Relaxed point defects in FeGaBSe4 (I-4)

Each is one defect in a periodic cell, named by the atoms that it adds and removes. Nearby atoms may have rearranged, and its site needn't be the most stable one. Unless it was free, the lattice is the bulk crystal's, which may come from another functional.

One Ga vacancy (B10Fe10Ga9Se40, net moment 1 μB), relaxed in r2SCAN:
69
Lattice="0 5.5769 9.9671 -5.5769 11.1537 0 -19.519 13.9421 4.9835" pbc="T T T"
Fe -5.575 11.14 0.038
Se -1.215 1.552 1.431
Se -4.313 4.035 1.374
Se -6.838 7.063 1.379
B -5.642 8.319 2.531
B -11.14 13.966 2.488
Se -12.417 9.681 3.55
Se -1.257 4.071 3.564
Se -4.307 7.068 3.566
Se -9.893 12.704 3.6
Se -12.397 15.205 3.568
Se -15.484 18.278 3.583
Se -6.723 9.578 3.701
Fe -8.324 8.417 4.938
Ga -11.176 11.162 5.001
Fe -13.951 13.939 4.984
Fe -8.296 13.888 5.016
Ga -16.745 16.719 4.989
Ga -11.132 16.722 4.976
Fe -19.536 19.541 4.975
Ga -22.35 22.294 5.012
Fe -2.878 8.408 5.102
Se -4.06 10.056 6.278
Se -7.154 12.311 6.281
Se -9.635 9.897 6.385
Se -12.697 12.413 6.43
Se -9.599 15.445 6.396
Se -15.217 15.473 6.409
Se -18.252 18.026 6.361
Se -12.702 17.984 6.364
Se -20.783 21.063 6.398
Se -23.878 23.533 6.429
B -8.389 11.208 7.463
B -13.957 16.731 7.461
B -8.325 16.699 7.489
B -19.447 16.761 7.495
B -19.544 22.312 7.504
Se -7.119 9.877 8.49
Se -4.029 12.428 8.514
Se -7.084 15.414 8.543
Se -12.681 15.496 8.528
Se -9.588 17.964 8.54
Se -9.649 12.41 8.58
Se -15.198 17.998 8.566
Se -18.273 21.052 8.559
Se -20.801 23.567 8.573
Se -18.338 15.532 8.674
Fe -5.57 11.143 9.919
Ga -13.935 13.942 9.932
Fe -16.76 16.687 9.935
Ga -2.758 8.354 9.964
Ga -8.362 13.934 9.984
Fe -11.137 16.736 9.966
Ga -19.531 19.539 9.975
Ga -13.924 19.555 9.969
Fe -16.742 22.309 10.009
Se -15.449 15.207 11.366
Se -9.868 15.222 11.408
Se -17.981 18.262 11.356
Se -12.404 18.279 11.394
Se -21.046 20.766 11.393
Se -15.472 20.767 11.411
Se -17.986 23.884 11.4
B -22.321 25.034 12.43
B -11.149 13.985 12.469
B -16.727 19.508 12.475
Se -17.997 20.79 13.516
Se -21.032 23.814 13.527
Se -15.501 18.248 13.556
